Relaxed structures from a DFT study of AlClI3 adsorbed on Al-terminated Al3Ti(110)

They can include metastable forms and reference structures, such as a clean host or a free molecule. Learned potentials proposed many of the starting structures, and made any amorphous part.

A slab (Al67ClI3Ti18), relaxed in rev-vdW-DF2 with the first 48 atoms held:
89
Lattice="10.842 0 0 -2.7105 12.9145 0 0 0 27.5" pbc="T T F"
Al 1.355 2.152 6
Al 4.066 2.152 6
Al 6.776 2.152 6
Al 9.487 2.152 6
Al -1.355 6.457 6
Al 1.355 6.457 6
Al 4.066 6.457 6
Al 6.776 6.457 6
Al -1.355 10.762 6
Al 1.355 10.762 6
Al 4.066 10.762 6
Al 6.776 10.762 6
Al 0 0 7.355
Ti 2.711 0 7.355
Al 5.421 0 7.355
Ti 8.132 0 7.355
Ti 0 4.305 7.355
Al 2.71 4.305 7.355
Ti 5.421 4.305 7.355
Al 8.132 4.305 7.355
Al 0 8.61 7.355
Ti 2.711 8.61 7.355
Al 5.421 8.61 7.355
Ti 8.131 8.61 7.355
Al 1.355 2.152 8.71
Al 4.066 2.152 8.71
Al 6.776 2.152 8.71
Al 9.487 2.152 8.71
Al -1.355 6.457 8.71
Al 1.355 6.457 8.71
Al 4.066 6.457 8.71
Al 6.776 6.457 8.71
Al -1.355 10.762 8.71
Al 1.355 10.762 8.71
Al 4.066 10.762 8.71
Al 6.776 10.762 8.71
Ti 0 0 10.066
Al 2.711 0 10.066
Ti 5.421 0 10.066
Al 8.132 0 10.066
Al 0 4.305 10.066
Ti 2.71 4.305 10.066
Al 5.421 4.305 10.066
Ti 8.132 4.305 10.066
Ti 0 8.61 10.066
Al 2.711 8.61 10.066
Ti 5.421 8.61 10.066
Al 8.131 8.61 10.066
Al 6.775 2.147 11.409
Al 9.489 2.149 11.404
Al 1.357 2.156 11.399
Al 4.062 2.153 11.381
Al 1.352 6.46 11.413
Al 4.066 6.46 11.414
Al 6.775 6.456 11.416
Al 9.484 6.455 11.414
Al -1.353 10.761 11.407
Al 1.353 10.761 11.392
Al 4.066 10.764 11.414
Al 6.779 10.761 11.389
Ti 5.428 12.913 12.745
Ti 2.711 0.002 12.768
Ti -0.002 4.295 12.787
Ti 5.416 4.294 12.774
Ti 2.707 8.625 12.785
Ti 8.13 8.613 12.783
Al 0.004 0.008 12.928
Al 5.431 0.002 12.978
Al 2.706 4.322 12.961
Al 8.126 4.279 13.014
Al -0.004 8.603 12.964
Al 5.415 8.635 13.005
Al 1.36 2.152 14.046
Al 4.047 2.161 14.019
Al 1.343 10.758 14.036
Al 6.792 10.794 14.034
Al 6.782 2.13 14.143
Al 9.498 2.1 14.092
Al 1.354 6.461 14.071
Al 4.066 6.461 14.07
Al 6.769 6.45 14.07
Al 9.483 6.456 14.07
Al -1.354 10.77 14.062
Al 4.079 10.8 14.155
I 10.107 0.539 17.022
I 6.293 2.151 17.006
I 4 10.855 17.069
Al 7.748 0.186 17.932
Cl 7.625 0.164 20.038

A slab (Al67ClI3Ti18), relaxed in rev-vdW-DF2 with the first 48 atoms held:
89
Lattice="10.842 0 0 -2.7105 12.9145 0 0 0 27.5" pbc="T T F"
Al 1.355 2.152 6
Al 4.066 2.152 6
Al 6.776 2.152 6
Al 9.487 2.152 6
Al -1.355 6.457 6
Al 1.355 6.457 6
Al 4.066 6.457 6
Al 6.776 6.457 6
Al -1.355 10.762 6
Al 1.355 10.762 6
Al 4.066 10.762 6
Al 6.776 10.762 6
Al 0 0 7.355
Ti 2.711 0 7.355
Al 5.421 0 7.355
Ti 8.132 0 7.355
Ti 0 4.305 7.355
Al 2.71 4.305 7.355
Ti 5.421 4.305 7.355
Al 8.132 4.305 7.355
Al 0 8.61 7.355
Ti 2.711 8.61 7.355
Al 5.421 8.61 7.355
Ti 8.131 8.61 7.355
Al 1.355 2.152 8.71
Al 4.066 2.152 8.71
Al 6.776 2.152 8.71
Al 9.487 2.152 8.71
Al -1.355 6.457 8.71
Al 1.355 6.457 8.71
Al 4.066 6.457 8.71
Al 6.776 6.457 8.71
Al -1.355 10.762 8.71
Al 1.355 10.762 8.71
Al 4.066 10.762 8.71
Al 6.776 10.762 8.71
Ti 0 0 10.066
Al 2.711 0 10.066
Ti 5.421 0 10.066
Al 8.132 0 10.066
Al 0 4.305 10.066
Ti 2.71 4.305 10.066
Al 5.421 4.305 10.066
Ti 8.132 4.305 10.066
Ti 0 8.61 10.066
Al 2.711 8.61 10.066
Ti 5.421 8.61 10.066
Al 8.131 8.61 10.066
Al 6.776 2.148 11.41
Al 1.357 2.155 11.401
Al 4.062 2.153 11.383
Al 9.489 2.15 11.4
Al 1.352 6.46 11.413
Al 4.065 6.46 11.414
Al 6.775 6.456 11.416
Al 9.484 6.455 11.413
Al -1.353 10.761 11.406
Al 1.353 10.761 11.39
Al 4.066 10.764 11.414
Al 6.779 10.762 11.39
Ti 8.14 -0.001 12.746
Ti 2.712 0.001 12.768
Ti -0.002 4.296 12.787
Ti 5.416 4.293 12.776
Ti 2.706 8.625 12.784
Ti 8.13 8.613 12.783
Al 0.004 0.005 12.928
Al 5.432 0.001 12.979
Al 2.706 4.32 12.963
Al 8.126 4.28 13.01
Al -0.005 8.602 12.963
Al 5.415 8.634 13.005
Al 4.048 2.161 14.022
Al 1.342 10.757 14.033
Al 6.791 10.796 14.038
Al 6.784 2.127 14.148
Al 9.499 2.106 14.076
Al 1.359 2.15 14.051
Al 1.355 6.461 14.071
Al 4.065 6.461 14.07
Al 6.769 6.45 14.07
Al 9.483 6.457 14.069
Al -1.354 10.77 14.061
Al 4.079 10.798 14.156
I 10.13 0.352 17.045
I 6.369 2.14 17.015
I 3.93 10.832 17.056
Al 7.756 0.121 17.938
Cl 7.598 0.104 20.041

A slab (Al67ClI3Ti18), relaxed in rev-vdW-DF2 with the first 48 atoms held:
89
Lattice="10.842 0 0 -2.7105 12.9145 0 0 0 27.5" pbc="T T F"
Al 1.355 2.152 6
Al 4.066 2.152 6
Al 6.776 2.152 6
Al 9.487 2.152 6
Al -1.355 6.457 6
Al 1.355 6.457 6
Al 4.066 6.457 6
Al 6.776 6.457 6
Al -1.355 10.762 6
Al 1.355 10.762 6
Al 4.066 10.762 6
Al 6.776 10.762 6
Al 0 0 7.355
Ti 2.711 0 7.355
Al 5.421 0 7.355
Ti 8.132 0 7.355
Ti 0 4.305 7.355
Al 2.71 4.305 7.355
Ti 5.421 4.305 7.355
Al 8.132 4.305 7.355
Al 0 8.61 7.355
Ti 2.711 8.61 7.355
Al 5.421 8.61 7.355
Ti 8.131 8.61 7.355
Al 1.355 2.152 8.71
Al 4.066 2.152 8.71
Al 6.776 2.152 8.71
Al 9.487 2.152 8.71
Al -1.355 6.457 8.71
Al 1.355 6.457 8.71
Al 4.066 6.457 8.71
Al 6.776 6.457 8.71
Al -1.355 10.762 8.71
Al 1.355 10.762 8.71
Al 4.066 10.762 8.71
Al 6.776 10.762 8.71
Ti 0 0 10.066
Al 2.711 0 10.066
Ti 5.421 0 10.066
Al 8.132 0 10.066
Al 0 4.305 10.066
Ti 2.71 4.305 10.066
Al 5.421 4.305 10.066
Ti 8.132 4.305 10.066
Ti 0 8.61 10.066
Al 2.711 8.61 10.066
Ti 5.421 8.61 10.066
Al 8.131 8.61 10.066
Al 1.355 2.15 11.416
Al 4.066 2.153 11.411
Al 6.78 2.155 11.412
Al 9.488 2.153 11.418
Al -1.355 6.46 11.412
Al 1.358 6.456 11.395
Al 4.064 6.456 11.408
Al 6.774 6.456 11.389
Al -1.353 10.757 11.407
Al 1.359 10.763 11.381
Al 4.063 10.765 11.39
Al 6.773 10.757 11.407
Ti 8.127 8.609 12.74
Ti 0.003 4.319 12.788
Ti 5.422 4.31 12.784
Ti 2.71 8.612 12.766
Ti 0.004 12.9 12.778
Ti 5.421 12.905 12.784
Al 5.42 8.623 12.933
Al 5.425 0.019 12.952
Al 2.714 4.299 12.967
Al 8.137 4.329 13.005
Al -0.008 8.613 12.969
Al 8.133 12.884 13.034
Al 1.367 6.454 14.041
Al 6.762 6.488 14.03
Al 1.377 10.773 14.012
Al 4.058 10.768 14.03
Al 4.063 2.148 14.07
Al 6.783 2.149 14.068
Al 1.356 2.151 14.069
Al 9.491 2.156 14.072
Al 4.065 6.465 14.064
Al 9.474 6.505 14.143
Al -1.351 10.733 14.14
Al 6.769 10.705 14.124
Cl -0.912 10.649 16.672
I 6.288 9.672 16.978
I -1.345 6.789 17.087
Al 8.693 9.175 17.771
I -1.861 9.439 20.23

A slab (Al67ClI3Ti18), relaxed in rev-vdW-DF2 with the first 48 atoms held:
89
Lattice="10.842 0 0 -2.7105 12.9145 0 0 0 27.5" pbc="T T F"
Al 1.355 2.152 6
Al 4.066 2.152 6
Al 6.776 2.152 6
Al 9.487 2.152 6
Al -1.355 6.457 6
Al 1.355 6.457 6
Al 4.066 6.457 6
Al 6.776 6.457 6
Al -1.355 10.762 6
Al 1.355 10.762 6
Al 4.066 10.762 6
Al 6.776 10.762 6
Al 0 0 7.355
Ti 2.711 0 7.355
Al 5.421 0 7.355
Ti 8.132 0 7.355
Ti 0 4.305 7.355
Al 2.71 4.305 7.355
Ti 5.421 4.305 7.355
Al 8.132 4.305 7.355
Al 0 8.61 7.355
Ti 2.711 8.61 7.355
Al 5.421 8.61 7.355
Ti 8.131 8.61 7.355
Al 1.355 2.152 8.71
Al 4.066 2.152 8.71
Al 6.776 2.152 8.71
Al 9.487 2.152 8.71
Al -1.355 6.457 8.71
Al 1.355 6.457 8.71
Al 4.066 6.457 8.71
Al 6.776 6.457 8.71
Al -1.355 10.762 8.71
Al 1.355 10.762 8.71
Al 4.066 10.762 8.71
Al 6.776 10.762 8.71
Ti 0 0 10.066
Al 2.711 0 10.066
Ti 5.421 0 10.066
Al 8.132 0 10.066
Al 0 4.305 10.066
Ti 2.71 4.305 10.066
Al 5.421 4.305 10.066
Ti 8.132 4.305 10.066
Ti 0 8.61 10.066
Al 2.711 8.61 10.066
Ti 5.421 8.61 10.066
Al 8.131 8.61 10.066
Al 9.486 2.15 11.414
Al 1.357 2.153 11.387
Al 4.063 2.154 11.407
Al 6.773 2.153 11.39
Al -1.354 6.456 11.414
Al 1.358 6.455 11.412
Al 4.07 6.46 11.412
Al 6.778 6.459 11.416
Al -1.353 10.761 11.387
Al 1.352 10.76 11.407
Al 4.062 10.762 11.391
Al 6.776 10.765 11.413
Ti 8.12 0 12.747
Ti 2.708 0 12.768
Ti 0.005 4.291 12.78
Ti 5.422 4.303 12.783
Ti 2.712 8.614 12.783
Ti 8.136 8.621 12.779
Al 5.414 0 12.938
Al 10.829 0.001 12.982
Al 2.715 4.314 12.962
Al 8.138 4.283 13.003
Al 0.004 8.599 12.965
Al 5.428 8.634 12.999
Al 6.762 2.123 14.041
Al 1.37 2.159 14.027
Al -1.34 10.755 14.028
Al 4.051 10.793 14.042
Al 4.065 2.147 14.062
Al -1.354 6.454 14.069
Al 1.354 6.452 14.069
Al 4.07 6.457 14.068
Al 6.783 6.466 14.071
Al 1.353 10.768 14.062
Al 9.475 2.125 14.16
Al 6.765 10.79 14.158
Cl 6.425 0.001 16.862
I 9.68 2.107 17.03
I 6.966 10.806 17.029
Al 8.33 0 17.844
I 8.299 0 20.335

A slab (Al67ClI3Ti18), relaxed in rev-vdW-DF2 with the first 48 atoms held:
89
Lattice="10.842 0 0 -2.7105 12.9145 0 0 0 27.5" pbc="T T F"
Al 1.355 2.152 6
Al 4.066 2.152 6
Al 6.776 2.152 6
Al 9.487 2.152 6
Al -1.355 6.457 6
Al 1.355 6.457 6
Al 4.066 6.457 6
Al 6.776 6.457 6
Al -1.355 10.762 6
Al 1.355 10.762 6
Al 4.066 10.762 6
Al 6.776 10.762 6
Al 0 0 7.355
Ti 2.711 0 7.355
Al 5.421 0 7.355
Ti 8.132 0 7.355
Ti 0 4.305 7.355
Al 2.71 4.305 7.355
Ti 5.421 4.305 7.355
Al 8.132 4.305 7.355
Al 0 8.61 7.355
Ti 2.711 8.61 7.355
Al 5.421 8.61 7.355
Ti 8.131 8.61 7.355
Al 1.355 2.152 8.71
Al 4.066 2.152 8.71
Al 6.776 2.152 8.71
Al 9.487 2.152 8.71
Al -1.355 6.457 8.71
Al 1.355 6.457 8.71
Al 4.066 6.457 8.71
Al 6.776 6.457 8.71
Al -1.355 10.762 8.71
Al 1.355 10.762 8.71
Al 4.066 10.762 8.71
Al 6.776 10.762 8.71
Ti 0 0 10.066
Al 2.711 0 10.066
Ti 5.421 0 10.066
Al 8.132 0 10.066
Al 0 4.305 10.066
Ti 2.71 4.305 10.066
Al 5.421 4.305 10.066
Ti 8.132 4.305 10.066
Ti 0 8.61 10.066
Al 2.711 8.61 10.066
Ti 5.421 8.61 10.066
Al 8.131 8.61 10.066
Al 1.353 2.154 11.375
Al 4.064 2.159 11.406
Al 6.778 2.158 11.406
Al 9.49 2.153 11.376
Al -1.355 6.457 11.412
Al 1.354 6.459 11.413
Al 4.067 6.458 11.414
Al 6.775 6.456 11.414
Al -1.352 10.759 11.412
Al 1.355 10.766 11.4
Al 4.067 10.766 11.4
Al 6.773 10.758 11.411
Ti 2.705 0.004 12.754
Ti 8.137 0.004 12.754
Ti 0 4.302 12.774
Ti 5.421 4.297 12.771
Ti 2.71 8.625 12.788
Ti 8.132 8.605 12.786
Al 8.132 12.887 12.946
Al 5.421 0.017 12.995
Al 2.715 4.291 12.98
Al 8.127 4.29 12.978
Al 0 8.611 12.978
Al 5.421 8.606 12.984
Al 1.339 2.132 14.003
Al 9.504 2.131 14.004
Al 4.054 2.157 14.137
Al 6.787 2.157 14.136
Al 6.771 6.444 14.069
Al -1.355 6.455 14.067
Al 1.36 6.462 14.07
Al 4.067 6.451 14.069
Al -1.354 10.772 14.069
Al 1.343 10.784 14.073
Al 4.079 10.783 14.075
Al 6.775 10.77 14.068
I 3.389 2.302 17.028
I 7.441 2.311 17.029
I 2.713 11.486 17.11
Al 5.418 0.994 17.993
Cl 5.415 1.052 20.1

A slab (Al67ClI3Ti18), relaxed in rev-vdW-DF2 with the first 48 atoms held:
89
Lattice="10.842 0 0 -2.7105 12.9145 0 0 0 27.5" pbc="T T F"
Al 1.355 2.152 6
Al 4.066 2.152 6
Al 6.776 2.152 6
Al 9.487 2.152 6
Al -1.355 6.457 6
Al 1.355 6.457 6
Al 4.066 6.457 6
Al 6.776 6.457 6
Al -1.355 10.762 6
Al 1.355 10.762 6
Al 4.066 10.762 6
Al 6.776 10.762 6
Al 0 0 7.355
Ti 2.711 0 7.355
Al 5.421 0 7.355
Ti 8.132 0 7.355
Ti 0 4.305 7.355
Al 2.71 4.305 7.355
Ti 5.421 4.305 7.355
Al 8.132 4.305 7.355
Al 0 8.61 7.355
Ti 2.711 8.61 7.355
Al 5.421 8.61 7.355
Ti 8.131 8.61 7.355
Al 1.355 2.152 8.71
Al 4.066 2.152 8.71
Al 6.776 2.152 8.71
Al 9.487 2.152 8.71
Al -1.355 6.457 8.71
Al 1.355 6.457 8.71
Al 4.066 6.457 8.71
Al 6.776 6.457 8.71
Al -1.355 10.762 8.71
Al 1.355 10.762 8.71
Al 4.066 10.762 8.71
Al 6.776 10.762 8.71
Ti 0 0 10.066
Al 2.711 0 10.066
Ti 5.421 0 10.066
Al 8.132 0 10.066
Al 0 4.305 10.066
Ti 2.71 4.305 10.066
Al 5.421 4.305 10.066
Ti 8.132 4.305 10.066
Ti 0 8.61 10.066
Al 2.711 8.61 10.066
Ti 5.421 8.61 10.066
Al 8.131 8.61 10.066
Al 1.354 2.154 11.399
Al 4.066 2.152 11.389
Al 6.779 2.151 11.398
Al 9.488 2.153 11.41
Al 1.365 6.446 11.426
Al 4.056 6.445 11.429
Al -1.351 6.459 11.413
Al 6.773 6.457 11.413
Al -1.352 10.762 11.411
Al 1.365 10.773 11.425
Al 4.055 10.774 11.43
Al 6.773 10.761 11.415
Ti 2.699 0.012 12.765
Ti 8.149 0.008 12.759
Ti -0.013 4.306 12.764
Ti 5.437 4.284 12.76
Ti 8.129 8.609 12.777
Al 2.713 4.315 12.874
Ti 2.707 8.61 12.852
Al 2.713 12.904 12.874
Al 0.004 0.005 12.976
Al 8.132 4.3 12.975
Al -0.009 8.608 12.97
Al 5.423 8.611 13.01
Al 4.066 2.152 14.046
Al 6.775 2.132 14.052
Al 1.36 2.172 14.054
Al 9.49 2.155 14.065
Al 6.793 6.453 14.073
Al 9.471 6.466 14.082
Al -1.369 10.755 14.081
Al 6.796 10.765 14.075
Al 1.318 6.402 14.166
Al 4.107 6.393 14.166
Al 1.319 10.819 14.164
Al 4.109 10.826 14.168
Al 2.665 8.61 15.537
I 2.742 5.325 16.43
I 2.736 11.896 16.43
Cl 4.405 8.611 16.854
I 0.455 8.609 16.98
